Relaxed surfaces of GeAl2Fe3 (P-3m1)

Miller indices refer to the conventional cell with roughly a = 4.1 Å, c = 5.0 Å. A slab's termination, or an adsorbate's site, needn't be the most stable one. Unless it was free, the lattice is the bulk crystal's, which may come from another functional.

A (31-40) slab (24 Al, 36 Fe and 12 Ge atoms, net moment 0.5 μB), relaxed in r2SCAN:
72
Lattice="5.054 0 0 0.2325 14.7811 0 0 0 25.588" pbc="T T F"
Al 3.404 13.095 6.913
Ge 4.651 6.883 7.174
Fe 0.821 13.191 7.227
Fe 2.042 6.932 7.331
Al 1.811 0.58 7.445
Fe 4.364 0.565 7.571
Al 3.377 9.046 7.904
Ge 4.623 3.005 8.093
Fe 0.853 9.017 8.137
Fe 2.022 2.994 8.202
Al 2.018 11.318 8.44
Fe 4.569 11.248 8.554
Al 3.247 5.168 8.799
Fe 0.737 5.192 8.946
Fe 2.644 13.676 9.243
Ge 5.143 13.755 9.448
Fe 4.497 7.26 9.709
Al 3.192 1.217 9.772
Al 1.957 7.362 9.781
Fe 0.655 1.377 9.939
Fe 2.688 9.649 10.256
Ge 5.18 9.697 10.418
Fe 4.391 3.39 10.632
Al 1.867 3.458 10.668
Al 3.446 11.972 10.814
Fe 0.943 12.006 10.893
Fe 2.806 5.607 11.309
Ge 0.243 5.691 11.452
Al 1.925 14.251 11.537
Fe 4.391 14.4 11.639
Fe 0.887 8.032 12.014
Al 3.393 7.991 12.03
Fe 2.775 1.623 12.248
Ge 0.216 1.733 12.414
Al 1.828 10.291 12.545
Fe 4.296 10.42 12.659
Fe 1.008 3.943 12.986
Al 3.49 3.979 13.057
Fe 2.94 12.441 13.21
Ge 0.376 12.574 13.206
Al 1.86 6.28 13.61
Fe 4.348 6.316 13.647
Fe 1.284 14.715 13.884
Al 3.771 14.771 14.007
Ge 5.005 8.605 14.235
Fe 2.44 8.693 14.346
Al 1.967 2.26 14.656
Fe 4.452 2.285 14.685
Fe 1.015 10.813 15.042
Al 3.532 10.766 15.085
Ge 0.131 4.603 15.162
Fe 2.62 4.596 15.347
Al 2.247 13.069 15.549
Fe 4.773 12.902 15.585
Al 3.272 6.908 15.879
Fe 0.729 7.04 15.957
Ge 0.31 0.526 16.066
Fe 2.809 0.529 16.281
Fe 4.485 9.04 16.794
Al 1.98 9.089 16.913
Fe 0.789 2.993 16.975
Al 3.337 2.912 17.101
Fe 4.435 5.225 17.444
Fe 2.781 11.428 17.402
Ge 0.267 11.332 17.561
Al 1.913 5.171 17.702
Fe 1.267 13.628 17.802
Al 3.765 13.598 18.093
Fe 4.61 1.042 18.264
Fe 3.22 7.26 18.336
Ge 0.615 7.308 18.506
Al 2.037 1.092 18.604

A (21-30) slab (16 Al, 24 Fe and 8 Ge atoms, net moment 0.5 μB), relaxed in r2SCAN with the first 20 atoms held:
48
Lattice="5.054 0 0 0.1163 10.8162 0 0 0 24.4276" pbc="T T F"
Al 1.903 3.923 10.235
Fe 4.416 3.869 10.174
Ge 0.116 1.59 10.661
Fe 2.643 1.59 10.661
Fe 0.987 10.127 11.149
Al 3.499 10.073 11.088
Fe 4.474 7.74 11.513
Al 1.962 7.793 11.575
Ge 0.174 5.46 12.001
Fe 2.701 5.46 12.001
Al 3.441 3.128 12.427
Fe 0.929 3.181 12.489
Al 1.903 0.848 12.914
Fe 4.416 0.794 12.852
Ge 0.233 9.331 13.34
Fe 2.76 9.331 13.34
Al 3.499 6.998 13.766
Fe 0.987 7.052 13.828
Fe 4.474 4.664 14.191
Al 1.962 4.718 14.253
Al 2.968 9.619 6.913
Fe 0.391 9.664 7.18
Al 1.378 7.349 7.274
Fe 3.882 7.32 7.56
Ge 4.689 4.929 7.725
Fe 2.124 5.01 7.934
Al 3.11 2.586 8.209
Fe 0.566 2.728 8.426
Al 1.588 0.325 8.732
Fe 4.098 0.259 8.795
Fe 2.569 8.643 9.215
Ge 5.096 8.657 9.369
Fe 0.898 6.249 9.683
Al 3.396 6.242 9.781
Ge 0.237 2.297 14.647
Fe 2.758 2.353 14.793
Al 3.729 10.74 15.109
Fe 1.22 10.753 15.168
Fe 4.777 8.281 15.65
Al 2.259 8.327 15.744
Fe 3.262 5.907 16.035
Ge 0.676 5.994 16.246
Fe 1.49 3.598 16.461
Al 4.005 3.59 16.727
Fe 4.957 1.214 16.859
Al 2.406 1.298 17.155
Fe 3.608 9.758 17.395
Ge 1.006 9.825 17.543

A (21-32) slab (20 Al, 30 Fe and 10 Ge atoms), relaxed in r2SCAN:
60
Lattice="6.4942 0 0 1.4626 9.5753 0 0 0 24.8733" pbc="T T F"
Ge 4.133 1.994 7.11
Al 6.766 5.117 7.061
Al 2.948 8.349 7.093
Fe 2.216 3.575 7.346
Fe 5.948 0.397 7.369
Fe 4.86 6.797 7.39
Al 1.584 1.321 8.036
Ge 6.916 7.764 8.063
Al 4.271 4.602 8.204
Fe 6.209 2.976 8.337
Fe 2.27 6.168 8.269
Fe 4.981 9.339 8.376
Fe 3.262 2.629 9.377
Fe 6.004 5.87 9.415
Fe 2.119 9.04 9.371
Al 5.251 1.089 9.628
Ge 1.396 4.265 9.608
Al 3.973 7.396 9.592
Fe 0.764 2.103 10.606
Fe 3.368 5.289 10.602
Fe 5.978 8.478 10.569
Ge 2.628 0.49 10.687
Al 5.234 3.661 10.65
Al 1.508 6.945 10.687
Fe 7.176 4.789 11.82
Ge 5.3 6.344 11.844
Al 7.929 9.518 11.801
Fe 4.597 1.589 11.897
Al 2.727 3.241 11.881
Fe 3.449 7.956 11.939
Fe 1.901 1.09 12.936
Ge 6.545 2.702 13.03
Al 2.623 5.805 12.994
Fe 7.247 7.457 12.977
Fe 4.669 4.257 13.055
Al 5.378 9.103 13.073
Al 3.843 2.101 14.187
Al 6.611 5.386 14.224
Ge 2.723 8.557 14.187
Fe 5.866 0.569 14.305
Fe 1.982 3.758 14.273
Fe 4.586 6.943 14.268
Al 6.594 7.957 15.246
Al 1.378 1.65 15.282
Ge 3.955 4.781 15.266
Fe 3.232 0.006 15.504
Fe 5.841 3.176 15.458
Fe 2.088 6.417 15.498
Fe 5.636 6.071 16.537
Fe 1.832 9.282 16.498
Fe 3.08 2.878 16.605
Al 1.079 4.445 16.671
Ge 4.928 1.282 16.811
Al 3.767 7.725 16.839
Fe 0.49 2.249 17.484
Fe 3.134 5.471 17.528
Fe 5.897 8.649 17.505
Al 2.402 0.698 17.782
Al 5.079 3.929 17.813
Ge 1.217 7.052 17.764

A (01-14) slab (20 Al, 30 Fe and 10 Ge atoms), relaxed in r2SCAN:
60
Lattice="4.0782 0 0 0 15.1591 0 0 0 24.9649" pbc="T T F"
Al 0 11.808 7.046
Al 0 1.742 7.12
Ge 0 6.769 7.09
Fe 0 4.29 7.25
Fe 0 9.224 7.411
Fe 0 14.255 7.454
Al 2.039 0.151 8.099
Ge 2.039 10.227 8.142
Fe 2.039 2.592 8.307
Fe 2.039 7.659 8.254
Fe 2.039 12.732 8.347
Al 2.039 5.055 8.369
Fe 0 0.696 9.427
Fe 0 5.782 9.449
Fe 0 10.775 9.377
Al 0 3.289 9.541
Al 0 8.249 9.681
Ge 0 13.275 9.675
Fe 2.039 14.197 10.57
Ge 2.039 1.553 10.705
Al 2.039 6.683 10.663
Fe 2.039 9.171 10.676
Fe 2.039 4.11 10.753
Al 2.039 11.641 10.789
Fe 0 2.391 11.822
Al 0 10.036 11.823
Ge 0 4.944 11.872
Fe 0 12.507 11.935
Al 0 15 11.945
Fe 0 7.473 11.985
Fe 2.039 0.713 13.032
Fe 2.039 5.746 12.98
Al 2.039 13.378 13.021
Al 2.039 3.183 13.143
Ge 2.039 8.275 13.094
Fe 2.039 10.828 13.144
Al 0 1.578 14.177
Fe 0 9.109 14.213
Fe 0 4.048 14.29
Al 0 6.537 14.303
Ge 0 11.666 14.261
Fe 0 14.181 14.396
Al 2.039 4.971 15.285
Ge 2.039 15.104 15.291
Al 2.039 9.929 15.426
Fe 2.039 7.436 15.517
Fe 2.039 12.523 15.539
Fe 2.039 2.444 15.589
Fe 0 0.488 16.619
Al 0 8.165 16.596
Fe 0 5.561 16.712
Fe 0 10.627 16.659
Ge 0 2.993 16.824
Al 0 13.068 16.867
Fe 2.039 14.124 17.512
Fe 2.039 3.995 17.555
Fe 2.039 8.929 17.716
Al 2.039 11.477 17.847
Al 2.039 1.412 17.92
Ge 2.039 6.451 17.876

A (10-14) slab (20 Al, 30 Fe and 10 Ge atoms), relaxed in r2SCAN:
60
Lattice="4.0782 0 0 0 15.0032 0 0 0 25.6109" pbc="T T F"
Al 0 11.143 7.109
Fe 0 3.862 7.335
Al 0 13.965 7.28
Ge 2.039 5.148 7.397
Fe 2.039 12.718 7.555
Fe 0 6.397 7.923
Fe 2.039 0.066 8.229
Al 2.039 7.842 8.185
Ge 0 1.585 8.398
Fe 0 9.144 8.708
Al 2.039 10.484 8.733
Fe 2.039 2.933 8.867
Fe 0 11.744 9.499
Al 0 4.486 9.632
Fe 2.039 5.915 9.903
Ge 2.039 13.092 9.932
Fe 0 14.485 9.965
Al 0 7.19 10.277
Al 2.039 1.056 10.602
Fe 2.039 8.63 10.702
Fe 0 2.412 10.876
Ge 0 9.882 11.192
Al 2.039 3.838 11.339
Fe 2.039 11.119 11.4
Fe 0 5.27 11.895
Al 0 12.676 11.897
Fe 2.039 14.072 12.119
Al 0 0.459 12.368
Ge 2.039 6.59 12.351
Fe 0 7.965 12.672
Fe 2.039 1.877 12.938
Al 2.039 9.384 13.243
Ge 0 3.252 13.259
Fe 0 10.774 13.492
Fe 2.039 4.572 13.714
Al 2.039 12.17 13.714
Fe 0 13.727 14.211
Al 0 6.004 14.271
Ge 2.039 14.964 14.419
Fe 2.039 7.43 14.734
Fe 0 1.212 14.909
Al 0 8.786 15.008
Al 2.039 2.652 15.332
Fe 2.039 10.36 15.646
Fe 0 3.928 15.708
Ge 0 11.753 15.679
Al 2.039 5.357 15.978
Fe 2.039 13.102 16.112
Fe 0 6.908 16.744
Fe 2.039 0.699 16.903
Al 0 14.362 16.879
Ge 2.039 8.257 17.212
Al 0 2.001 17.426
Fe 0 9.776 17.381
Fe 2.039 3.446 17.686
Fe 0 12.127 18.056
Ge 0 4.693 18.214
Fe 2.039 5.979 18.275
Al 2.039 10.879 18.331
Al 2.039 13.702 18.502

A (11-22) slab (16 Al, 24 Fe and 8 Ge atoms), relaxed in r2SCAN:
48
Lattice="6.4942 0 0 0.0905 7.1041 0 0 0 26.2181" pbc="T T F"
Al 0.104 1.064 7.033
Fe 3.425 4.49 7.014
Ge 4.272 6.919 7.336
Fe 1.056 3.288 7.482
Al 1.433 5.821 7.692
Fe 4.615 2.249 7.931
Al 5.495 4.608 8.4
Fe 2.178 1.048 8.503
Ge 2.843 3.491 9.153
Fe 6.192 6.931 9.197
Fe 3.388 6.03 9.495
Al 0.099 2.312 9.576
Fe 0.828 4.861 10.088
Al 4.126 1.189 10.251
Ge 1.524 0.125 10.747
Fe 4.735 3.556 10.696
Fe 2.03 2.503 11.188
Al 5.257 5.895 11.218
Al 2.827 4.817 11.794
Fe 6.053 1.13 11.873
Ge 0.193 3.658 12.229
Fe 3.378 0.031 12.351
Al 3.927 2.401 12.773
Fe 0.742 6.147 12.771
Al 1.515 1.33 13.445
Fe 4.791 4.688 13.446
Fe 2.064 3.7 13.867
Ge 5.25 0.074 13.989
Fe 5.884 2.601 14.345
Al 2.705 6.018 14.423
Fe 3.412 1.226 15.031
Al 0.275 4.94 15
Fe 0.708 0.174 15.522
Ge 3.918 3.606 15.47
Al 1.315 2.542 15.968
Fe 4.704 5.976 16.129
Al 5.344 1.42 16.642
Fe 2.144 4.805 16.723
Fe 5.833 3.905 17.02
Ge 2.6 0.24 17.066
Fe 3.264 2.684 17.715
Al 6.532 6.227 17.818
Fe 0.828 1.48 18.287
Al 4.099 5.015 18.525
Fe 4.386 0.444 18.737
Ge 1.26 3.916 18.881
Al 5.338 2.668 19.184
Fe 2.107 6.345 19.205

A (10-11) slab (16 Al, 24 Fe and 8 Ge atoms), relaxed in r2SCAN:
48
Lattice="6.4942 0 0 -2.4706 7.8105 0 0 0 25.6863" pbc="T T F"
Fe 2.091 0.202 7.26
Al -1.007 5.616 7.42
Al 0.224 1.887 7.507
Fe 4.703 3.311 8.142
Fe 3.558 7.144 8.061
Ge 4.145 0.987 8.3
Ge 2.761 4.859 8.306
Fe 2.257 2.555 9.004
Fe 0.952 6.518 8.952
Al 0.224 4.162 9.274
Al 1.319 0.325 9.53
Fe -0.608 1.985 9.89
Fe -1.773 5.816 9.866
Al 4.027 3.539 10.541
Al 2.835 7.435 10.501
Fe 3.266 1.164 10.803
Fe 1.994 5.101 10.764
Ge 1.358 2.659 11.427
Ge 0.125 6.582 11.465
Fe -0.505 4.218 11.832
Fe 0.722 0.278 11.919
Al 5.209 1.765 12.344
Al 3.964 5.665 12.343
Fe 2.106 7.207 12.833
Fe 3.334 3.295 12.855
Al 2.701 0.927 13.344
Al 1.476 4.838 13.346
Fe 0.694 2.414 13.768
Fe -0.55 6.285 13.855
Ge -1.179 3.922 14.223
Ge 0.059 0.033 14.26
Fe 4.645 1.528 14.885
Fe 3.446 5.402 14.924
Al 1.413 6.963 15.147
Al 2.605 3.068 15.186
Fe 2.024 0.708 15.797
Fe 0.719 4.687 15.823
Al 0.098 2.367 16.158
Al -1.278 6.34 16.413
Fe 5.654 0.137 16.684
Fe 4.488 3.985 16.736
Ge 3.766 1.705 17.388
Ge 2.68 5.644 17.382
Fe 0.737 7.192 17.546
Fe 1.882 3.359 17.627
Al 1.192 0.805 18.181
Al -0.047 4.887 18.268
Fe -0.675 2.49 18.428

A (01-12) slab (24 Al, 36 Fe and 12 Ge atoms, net moment 0.4 μB), relaxed in r2SCAN:
72
Lattice="8.1565 0 0 0 8.786 0 0 0 26.3988" pbc="T T F"
Ge 2.065 3.041 7.205
Fe 8.14 7.092 7.472
Al 8.125 0.86 7.697
Al 4.091 1.126 7.845
Fe 6.174 5.327 7.85
Fe 2.007 5.392 7.953
Al 5.932 7.91 8.149
Al 2.208 7.888 8.219
Fe 8.075 3.314 8.283
Fe 4.171 3.604 8.396
Ge 4.075 5.99 9.003
Fe 2.016 1.395 9.051
Fe 6.13 1.411 9.073
Ge 0.005 5.574 9.308
Fe 8.136 8.131 9.677
Al 1.997 3.744 9.919
Al 6.171 3.73 9.897
Fe 4.093 8.322 9.963
Fe 2.056 6.278 10.332
Fe 6.097 6.27 10.272
Al 0.006 1.904 10.461
Al 4.071 1.991 10.456
Fe 4.081 4.34 11.053
Ge 1.955 8.726 11.126
Ge 6.194 8.671 11.174
Fe 8.154 4.292 11.341
Fe 2.032 2.343 11.927
Fe 6.128 2.329 11.922
Al 4.097 6.676 11.895
Al 8.132 6.724 11.887
Fe 4.076 0.397 12.409
Fe 0 0.392 12.468
Al 2.099 4.872 12.46
Al 6.06 4.892 12.457
Ge 4.082 2.941 13.13
Fe 2.038 7.229 13.154
Fe 6.116 7.233 13.244
Ge 0.003 2.735 13.268
Al 1.982 0.784 13.942
Al 6.178 0.804 13.939
Fe 4.078 5.283 13.93
Fe 8.154 5.278 13.99
Fe 2.05 3.347 14.477
Fe 6.11 3.333 14.472
Al 4.054 7.738 14.512
Al 0.019 7.785 14.504
Fe 4.076 1.384 15.058
Ge 2.116 5.791 15.225
Fe 0.003 1.335 15.345
Ge 6.033 5.736 15.273
Al 8.149 3.685 15.942
Al 4.084 3.772 15.938
Fe 2.019 8.192 16.127
Fe 6.134 8.183 16.067
Fe 0.015 6.139 16.436
Al 2.093 1.946 16.502
Al 6.076 1.932 16.48
Fe 4.058 6.331 16.722
Ge 4.083 0.101 17.091
Fe 2.051 4.264 17.326
Fe 6.095 4.281 17.348
Ge 8.153 8.471 17.396
Fe 0.093 2.071 18.003
Fe 3.997 2.362 18.116
Al 1.854 6.551 18.25
Al 6.287 6.573 18.179
Fe 6.085 0.284 18.446
Fe 2.095 0.349 18.549
Al 0.013 4.549 18.554
Al 4.047 4.815 18.701
Fe 4.061 7.369 18.927
Ge 6.143 2.635 19.194

A (11-21) slab (24 Al, 36 Fe and 12 Ge atoms), relaxed in r2SCAN:
72
Lattice="7.1046 0 0 -0.1654 10.8984 0 0 0 26.064" pbc="T T F"
Ge 6.695 6.164 7.096
Fe 4.33 7.02 7.126
Fe 1.926 5.467 7.649
Al 4.546 4.618 7.895
Al 1.083 10.133 8.042
Fe 3.259 9.087 8.248
Fe 7.012 3.917 8.256
Al 2.293 3.088 8.398
Al 5.782 8.639 8.399
Fe 1.002 7.704 8.827
Ge -0.007 1.466 8.92
Fe 4.672 2.331 8.994
Ge 3.422 6.846 9.325
Fe 2.544 0.862 9.482
Fe 6.013 6.326 9.502
Al 4.618 10.744 9.678
Al 1.166 5.314 9.996
Fe 3.488 4.549 10.191
Fe -0.125 10.061 10.162
Al 5.866 4.005 10.487
Al 2.257 9.384 10.492
Fe 1.019 2.891 10.808
Fe 4.681 8.467 10.778
Ge 3.498 2.312 11.234
Ge -0.018 7.732 11.23
Fe 6.038 1.559 11.318
Fe 2.375 7.001 11.445
Al 1.241 0.606 11.822
Al 4.719 6.092 11.804
Fe 3.517 10.888 12.029
Fe -0.031 5.388 12.107
Al 2.325 4.658 12.396
Al 5.83 10.087 12.367
Fe 4.727 3.777 12.721
Fe 1.163 9.235 12.737
Ge 3.521 8.498 12.974
Ge 7.052 3.056 13.09
Fe 2.305 2.318 13.326
Fe 5.846 7.777 13.342
Al 4.743 1.467 13.695
Al 1.143 6.896 13.667
Fe 7.055 0.665 14.035
Fe 3.499 6.166 13.956
Al 2.393 0.049 14.242
Al 5.854 5.462 14.259
Fe 1.093 4.553 14.619
Fe 4.537 9.996 14.745
Ge 3.486 3.822 14.833
Ge -0.028 9.241 14.83
Fe 5.892 3.086 15.285
Fe 2.45 8.663 15.255
Al 1.211 2.17 15.571
Al 4.707 7.549 15.576
Fe 3.593 1.493 15.901
Fe -0.02 7.005 15.872
Al 2.303 6.24 16.067
Al 5.955 0.81 16.386
Fe 4.56 5.228 16.562
Fe 0.924 10.692 16.581
Ge 0.046 4.708 16.738
Fe 5.901 9.223 17.069
Ge 3.475 10.088 17.143
Fe 2.466 3.85 17.236
Al 4.791 2.915 17.664
Al 1.176 8.466 17.665
Fe 0.209 2.467 17.816
Fe 3.561 7.637 17.807
Al 2.386 1.421 18.021
Al 6.027 6.937 18.169
Fe 1.542 6.088 18.414
Fe 6.243 4.534 18.937
Ge 3.878 5.391 18.968

A (01-12) slab (12 Al, 18 Fe and 6 Ge atoms, net moment 0.3 μB), relaxed in r2SCAN with the first 12 atoms held:
36
Lattice="4.0782 0 0 0 8.786 0 0 0 25.6663" pbc="T T F"
Al 2.039 0.807 11.156
Fe 0 5.275 11.193
Fe 2.039 3.307 11.698
Al 0 7.774 11.734
Fe 0 1.351 12.467
Ge 2.039 5.744 12.467
Al 0 3.713 13.199
Fe 2.039 8.181 13.236
Fe 0 6.213 13.741
Al 2.039 1.894 13.778
Fe 2.039 4.257 14.51
Ge 0 8.65 14.51
Al 2.039 3.948 7.089
Fe 0 8.065 7.284
Al 0 1.953 7.581
Fe 2.039 6.439 7.677
Ge 2.039 0.131 8.191
Fe 0 4.305 8.29
Fe 2.039 2.375 9.046
Al 0 6.585 9.181
Fe 0 0.358 9.578
Al 2.039 4.814 9.75
Fe 2.039 7.234 10.345
Ge 0 2.813 10.431
Al 2.039 6.607 15.245
Fe 0 2.274 15.38
Al 0 4.802 15.787
Fe 2.039 0.386 15.881
Ge 2.039 2.973 16.459
Fe 0 7.15 16.553
Fe 2.039 5.227 17.367
Al 0 0.57 17.474
Fe 0 3.106 17.881
Al 2.039 7.648 17.915
Fe 2.039 1.523 18.306
Ge 0 5.566 18.482
